Relaxed structures from a DFT study of the aqueous cleavage of the In-N bond of [In(OH)3-NH2]⁻ (a cluster model of InN in an alkali) by OH⁻; 3 further explicit waters, hydrolysis

They can include metastable forms and fragments. Learned potentials proposed many of the starting structures.

The reactants' complex (12 H, 1 In, 1 N and 7 O atoms, charge -2, singlet), relaxed in B3LYP-D4 in a continuum of water:
21
pbc="F F F"
O -1.783 0.277 0.189
In 0.382 0.036 -0.102
O 2.454 -0.232 -0.698
O 0.821 1.754 1.198
N -0.245 -1.914 -1.286
O 0.152 1.184 -1.969
O 0.099 3.547 -0.68
O 0.643 -1.389 1.567
O -1.988 -1.842 1.826
H -1.937 1.132 0.615
H 2.89 -0.754 -0.009
H 0.236 1.702 1.968
H -1.232 -1.89 -1.554
H -0.107 -2.756 -0.723
H 0.985 1.118 -2.457
H 0.079 2.775 -1.313
H 0.357 3.052 0.145
H 1.011 -0.902 2.318
H -2.118 -1.046 1.24
H -0.992 -1.82 1.872
H 0.296 -2.035 -2.145

The products' complex (12 H, 1 In, 1 N and 7 O atoms, charge -2, singlet), relaxed in B3LYP-D4 in a continuum of water:
21
pbc="F F F"
O 0.328 1.823 -0.703
In -0.487 -0.013 -1.399
O -2.41 0.795 -0.818
O -0.777 -1.779 -0.214
N -0.233 1.46 2.256
O -0.996 -0.238 -3.452
O 0.475 -1.223 2.108
O 1.551 -0.667 -1.807
O 2.795 -0.749 0.563
H 1.292 1.773 -0.774
H -3.082 0.109 -0.941
H -1.718 -1.84 0.007
H 0.314 2.093 2.843
H -0.048 1.709 1.272
H -1.918 0.036 -3.567
H 0.211 -0.268 2.252
H -0.009 -1.473 1.271
H 1.526 -1.56 -2.181
H 2.048 -0.923 1.179
H 2.354 -0.731 -0.337
H -1.217 1.665 2.442
